Relaxed crystal structures

LiBaRhF6 (P312), relaxed in r2SCAN:
{"group": "P312", "cell": {"a": 5.291, "c": 5.654}, "sites": [["Li", "1a", 0, 0, 0], ["Ba", "1d", "1/3", "2/3", 0.5], ["Rh", "1e", "2/3", "1/3", 0], ["F", "6l", 0.3431, 0.0386, 0.8025]]}

Li5BaF7 (P31c), relaxed in r2SCAN:
{"group": "P31c", "cell": {"a": 5.879, "c": 9.528}, "sites": [["Ba", "2b", "2/3", "1/3", 0.5], ["Li", "2b", "2/3", "1/3", 0.8738], ["Li", "2a", 0, 0, 0.4318], ["Li", "6c", 0.1593, 0.8227, 0.6865], ["F", "6c", 0.5114, 0.5077, 0.7515], ["F", "2a", 0, 0, 0.2423], ["F", "6c", 0.1389, 0.8035, 0.4965]]}

Li3Ba2F7 (P-421m), relaxed in r2SCAN:
{"group": "P-42_1m", "cell": {"a": 8.274, "c": 5.3}, "sites": [["Ba", "4e", 0.3324, 0.1676, 0.4995], ["Li", "2a", 0, 0, 0], ["Li", "4e", 0.1404, 0.3596, 0.9535], ["F", "2c", 0.5, 0, 0.1771], ["F", "4e", 0.1303, 0.3697, 0.2968], ["F", "8f", 0.072, 0.1709, 0.7938]]}

LiF (R3m), relaxed in r2SCAN:
{"group": "R3m", "cell": {"a": 3.066, "c": 36.313}, "sites": [["Li", "3a", 0, 0, 0], ["Li", "3a", 0, 0, 0.1329], ["Li", "3a", 0, 0, 0.266], ["Li", "3a", 0, 0, 0.3998], ["Li", "3a", 0, 0, 0.5327], ["F", "3a", 0, 0, 0.0512], ["F", "3a", 0, 0, 0.1841], ["F", "3a", 0, 0, 0.3177], ["F", "3a", 0, 0, 0.451], ["F", "3a", 0, 0, 0.5839]]}

LiF (R3m), relaxed in r2SCAN:
{"group": "R3m", "cell": {"a": 3.261, "c": 54.758}, "sites": [["Li", "3a", 0, 0, 0], ["Li", "3a", 0, 0, 0.0728], ["Li", "3a", 0, 0, 0.1462], ["Li", "3a", 0, 0, 0.2196], ["Li", "3a", 0, 0, 0.2929], ["Li", "3a", 0, 0, 0.3693], ["Li", "3a", 0, 0, 0.4428], ["Li", "3a", 0, 0, 0.5162], ["Li", "3a", 0, 0, 0.5897], ["F", "3a", 0, 0, 0.0354], ["F", "3a", 0, 0, 0.1088], ["F", "3a", 0, 0, 0.1822], ["F", "3a", 0, 0, 0.2556], ["F", "3a", 0, 0, 0.3316], ["F", "3a", 0, 0, 0.4054], ["F", "3a", 0, 0, 0.4788], ["F", "3a", 0, 0, 0.5523], ["F", "3a", 0, 0, 0.6257]]}

LiF (R3m), relaxed in r2SCAN:
{"group": "R3m", "cell": {"a": 3.074, "c": 93.818}, "sites": [["Li", "3a", 0, 0, 0], ["Li", "3a", 0, 0, 0.0512], ["Li", "3a", 0, 0, 0.1024], ["Li", "3a", 0, 0, 0.1536], ["Li", "3a", 0, 0, 0.2048], ["Li", "3a", 0, 0, 0.256], ["Li", "3a", 0, 0, 0.3074], ["Li", "3a", 0, 0, 0.3589], ["Li", "3a", 0, 0, 0.4102], ["Li", "3a", 0, 0, 0.4614], ["Li", "3a", 0, 0, 0.5126], ["Li", "3a", 0, 0, 0.5638], ["Li", "3a", 0, 0, 0.615], ["F", "3a", 0, 0, 0.0199], ["F", "3a", 0, 0, 0.0711], ["F", "3a", 0, 0, 0.1223], ["F", "3a", 0, 0, 0.1735], ["F", "3a", 0, 0, 0.2247], ["F", "3a", 0, 0, 0.2759], ["F", "3a", 0, 0, 0.3274], ["F", "3a", 0, 0, 0.3788], ["F", "3a", 0, 0, 0.43], ["F", "3a", 0, 0, 0.4812], ["F", "3a", 0, 0, 0.5324], ["F", "3a", 0, 0, 0.5836], ["F", "3a", 0, 0, 0.6348]]}

LiF (P63mc), relaxed in PBEsol:
{"group": "P6_3mc", "cell": {"a": 3.096, "c": 4.811}, "sites": [["Li", "2b", "1/3", "2/3", 0], ["F", "2b", "1/3", "2/3", 0.3897]]}

LiF (Fm-3m), relaxed in PBE0:
{"group": "Fm-3m", "cell": {"a": 4.009}, "sites": [["Li", "4a", 0, 0, 0], ["F", "4b", 0.5, 0.5, 0.5]]}
